Relaxed crystal structures

Tl2O3 (Ia-3), no spin, relaxed in HSE06:
{"group": "Ia-3", "cell": {"a": 10.543}, "sites": [["Tl", "8b", 0.25, 0.25, 0.25], ["Tl", "24d", 0.4668, 0, 0.25], ["O", "48e", 0.3883, 0.1543, 0.3834]]}

Ti5O7N2 (C2/m), relaxed in HSE06:
{"group": "C2/m", "cell": {"a": 10.13, "b": 3.774, "c": 9.534, "beta": 119.28}, "sites": [["Ti", "2a", 0, 0, 0], ["Ti", "4i", 0.3342, 0, 0.1338], ["Ti", "4i", 0.3318, 0, 0.4437], ["N", "4i", 0.8532, 0, 0.0844], ["O", "2b", 0, 0.5, 0], ["O", "4i", 0.1965, 0, 0.2123], ["O", "4i", 0.4765, 0, 0.3614], ["O", "4i", 0.8025, 0, 0.4612]]}

Ti7O11N2 (C2/m), relaxed in HSE06:
{"group": "C2/m", "cell": {"a": 10.181, "b": 3.767, "c": 12.3, "beta": 105.83}, "sites": [["Ti", "2a", 0, 0, 0], ["Ti", "4i", 0.3027, 0, 0.0941], ["Ti", "4i", 0.2304, 0, 0.312], ["Ti", "4i", 0.5405, 0, 0.3901], ["N", "4i", 0.8342, 0, 0.0591], ["O", "2b", 0, 0.5, 0], ["O", "4i", 0.1479, 0, 0.1493], ["O", "4i", 0.3926, 0, 0.254], ["O", "4i", 0.6972, 0, 0.3243], ["O", "4i", 0.0739, 0, 0.3771], ["O", "4i", 0.3785, 0, 0.4492]]}

Tl2TiO5 (C2/m), relaxed in HSE06:
{"group": "C2/m", "cell": {"a": 16.193, "b": 3.588, "c": 7.409, "beta": 108.55}, "sites": [["Tl", "2a", 0, 0, 0], ["Tl", "2c", 0, 0, 0.5], ["Tl", "4i", 0.3301, 0, 0.6671], ["Ti", "4i", 0.3259, 0, 0.1489], ["O", "4i", 0.4206, 0, 0.3567], ["O", "4i", 0.2552, 0, 0.3456], ["O", "4i", 0.4018, 0, 0.9853], ["O", "4i", 0.9266, 0, 0.6989], ["O", "4i", 0.794, 0, 0.1031]]}

Tl2TiO5 (Pnma), relaxed in HSE06:
{"group": "Pnma", "cell": {"a": 10.338, "b": 3.62, "c": 11.339}, "sites": [["Tl", "4c", 0.1203, 0.25, 0.2182], ["Tl", "4c", 0.1288, 0.25, 0.5654], ["Ti", "4c", 0.1606, 0.25, 0.8884], ["O", "4c", 0.512, 0.25, 0.1085], ["O", "4c", 0.2439, 0.25, 0.0495], ["O", "4c", 0.249, 0.25, 0.7421], ["O", "4c", 0.4912, 0.25, 0.6474], ["O", "4c", 0.3058, 0.25, 0.3981]]}

Tl2TiO5 (Pbam), relaxed in HSE06:
{"group": "Pbam", "cell": {"a": 7.403, "b": 30.646, "c": 3.589}, "sites": [["Tl", "2a", 0, 0, 0], ["Tl", "2c", 0, 0.5, 0], ["Tl", "4h", 0.2145, 0.0845, 0.5], ["Tl", "4g", 0.4286, 0.1652, 0], ["Tl", "4h", 0.6527, 0.2457, 0.5], ["Ti", "4h", 0.7286, 0.0875, 0.5], ["Ti", "4g", 0.9271, 0.1635, 0], ["O", "4h", 0.5895, 0.0395, 0.5], ["O", "4h", 0.4808, 0.122, 0.5], ["O", "4h", 0.9476, 0.0491, 0.5], ["O", "4g", 0.2506, 0.0369, 0], ["O", "4g", 0.7551, 0.1027, 0], ["O", "4g", 0.0573, 0.2129, 0], ["O", "4g", 0.1644, 0.1281, 0], ["O", "4g", 0.699, 0.1988, 0], ["O", "4h", 0.3873, 0.2128, 0.5], ["O", "4h", 0.897, 0.1479, 0.5]]}
